Relaxed crystal structures

TlCdClF2 (P4mm), relaxed in rev-vdW-DF2:
{"group": "P4mm", "cell": {"a": 4.253, "c": 6.268}, "sites": [["Tl", "1a", 0, 0, 0], ["Cd", "1b", 0.5, 0.5, 0.4003], ["Cl", "1b", 0.5, 0.5, 0.7937], ["F", "2c", 0.5, 0, 0.2883]]}

BiCdO2Cl (P4mm), relaxed in rev-vdW-DF2:
{"group": "P4mm", "cell": {"a": 3.991, "c": 6.411}, "sites": [["Bi", "1a", 0, 0, 0], ["Cd", "1b", 0.5, 0.5, 0.3331], ["Cl", "1b", 0.5, 0.5, 0.7206], ["O", "2c", 0.5, 0, 0.1691]]}

TlCdO2Cl (P-3m1), relaxed in rev-vdW-DF2:
{"group": "P-3m1", "cell": {"a": 3.77, "c": 15.049}, "sites": [["Tl", "2d", "1/3", "2/3", 0.0975], ["O", "2d", "2/3", "1/3", 0.0598], ["O", "2d", "1/3", "2/3", 0.2373], ["Cd", "2c", 0, 0, 0.3039], ["Cl", "2d", "2/3", "1/3", 0.4027]]}

HgCdOCl2 (P3m1), relaxed in rev-vdW-DF2:
{"group": "P3m1", "cell": {"a": 3.7, "c": 9.735}, "sites": [["Cd", "1a", 0, 0, 0.1546], ["Cl", "1c", "2/3", "1/3", -0.0021], ["O", "1b", "1/3", "2/3", 0.2613], ["Hg", "1b", "1/3", "2/3", 0.4669], ["Cl", "1b", "1/3", "2/3", 0.699]]}

CdInO2Cl (P-3m1), relaxed in rev-vdW-DF2:
{"group": "P-3m1", "cell": {"a": 3.673, "c": 14.984}, "sites": [["In", "2d", "1/3", "2/3", 0.0925], ["O", "2d", "2/3", "1/3", 0.0594], ["O", "2d", "1/3", "2/3", 0.2267], ["Cd", "2c", 0, 0, 0.2986], ["Cl", "2d", "2/3", "1/3", 0.4009]]}

TlCdO2Cl (Pmmn), relaxed in rev-vdW-DF2:
{"group": "Pmmn", "origin": 2, "cell": {"a": 4.068, "b": 3.741, "c": 12.694}, "sites": [["Tl", "2a", 0.25, 0.25, 0.0927], ["O", "2b", 0.25, 0.75, 0.9609], ["O", "2b", 0.25, 0.75, 0.2012], ["Cd", "2a", 0.25, 0.25, 0.7221], ["Cl", "2b", 0.25, 0.75, 0.5948]]}

TlCdO2Cl (P21/m), no spin, relaxed in rev-vdW-DF2:
{"group": "P2_1/m", "cell": {"a": 6.772, "b": 3.456, "c": 8.217, "beta": 110.44}, "sites": [["Tl", "2e", 0.4295, 0.25, 0.1548], ["O", "2e", 0.3581, 0.25, 0.826], ["O", "2e", 0.8084, 0.25, -0.047], ["Cd", "2e", 0.0312, 0.25, 0.8117], ["Cl", "2e", 0.2262, 0.25, 0.4061]]}

TlCdO2Cl (R-3m), relaxed in rev-vdW-DF2:
{"group": "R-3m", "cell": {"a": 3.779, "c": 45.065}, "sites": [["Tl", "6c", 0, 0, 0.3657], ["O", "6c", 0, 0, 0.6867], ["O", "6c", 0, 0, 0.4123], ["Cd", "6c", 0, 0, 0.7677], ["Cl", "6c", 0, 0, 0.134]]}

CdInS2Cl (P3m1), relaxed in rev-vdW-DF2:
{"group": "P3m1", "cell": {"a": 3.962, "c": 9.078}, "sites": [["Cl", "1c", "2/3", "1/3", 0], ["Cd", "1a", 0, 0, 0.165], ["S", "1b", "1/3", "2/3", 0.3074], ["In", "1b", "1/3", "2/3", 0.5744], ["S", "1a", 0, 0, 0.6931]]}

CdZnS2Cl (P-3m1), relaxed in rev-vdW-DF2:
{"group": "P-3m1", "cell": {"a": 3.917, "c": 16.902}, "sites": [["S", "2c", 0, 0, 0.0644], ["Zn", "2d", "1/3", "2/3", 0.119], ["S", "2d", "1/3", "2/3", 0.2477], ["Cd", "2c", 0, 0, 0.3294], ["Cl", "2d", "2/3", "1/3", 0.4151]]}

CdInS2Cl (P3m1), no spin, relaxed in rev-vdW-DF2:
{"group": "P3m1", "cell": {"a": 3.832, "c": 9.052}, "sites": [["Cl", "1c", "2/3", "1/3", 0], ["Cd", "1a", 0, 0, 0.1619], ["S", "1b", "1/3", "2/3", 0.3353], ["In", "1c", "2/3", "1/3", 0.5329], ["S", "1a", 0, 0, 0.669]]}

CdInS2Cl (P3m1), relaxed in vdW-DF-cx:
{"group": "P3m1", "cell": {"a": 3.806, "c": 9.077}, "sites": [["Cl", "1c", "2/3", "1/3", 0], ["Cd", "1a", 0, 0, 0.1612], ["S", "1b", "1/3", "2/3", 0.3331], ["In", "1c", "2/3", "1/3", 0.5285], ["S", "1a", 0, 0, 0.6647]]}

CdInS2Cl (Pmmn), no spin, relaxed in rev-vdW-DF2:
{"group": "Pmmn", "origin": 2, "cell": {"a": 5.316, "b": 3.848, "c": 11.354}, "sites": [["In", "2a", 0.25, 0.25, 0.0925], ["S", "2b", 0.25, 0.75, 0.9208], ["S", "2b", 0.25, 0.75, 0.2396], ["Cd", "2a", 0.25, 0.25, 0.7091], ["Cl", "2b", 0.25, 0.75, 0.5692]]}

CdGaS2Cl (P3m1), relaxed in vdW-DF-cx:
{"group": "P3m1", "cell": {"a": 3.773, "c": 9.032}, "sites": [["Cl", "1c", "2/3", "1/3", 0], ["Cd", "1a", 0, 0, 0.171], ["S", "1b", "1/3", "2/3", 0.325], ["Ga", "1b", "1/3", "2/3", 0.5702], ["S", "1a", 0, 0, 0.6758]]}

TlCdO2F (R-3m), relaxed in rev-vdW-DF2:
{"group": "R-3m", "cell": {"a": 3.77, "c": 36.951}, "sites": [["Tl", "6c", 0, 0, 0.373], ["O", "6c", 0, 0, 0.691], ["O", "6c", 0, 0, 0.4296], ["Cd", "6c", 0, 0, 0.7894], ["F", "6c", 0, 0, 0.146]]}

TlCdO2Cl (R-3m), relaxed in r2SCAN+rVV10:
{"group": "R-3m", "cell": {"a": 3.75, "c": 44.67}, "sites": [["Tl", "6c", 0, 0, 0.3655], ["O", "6c", 0, 0, 0.6866], ["O", "6c", 0, 0, 0.4119], ["Cd", "6c", 0, 0, 0.7675], ["Cl", "6c", 0, 0, 0.1338]]}
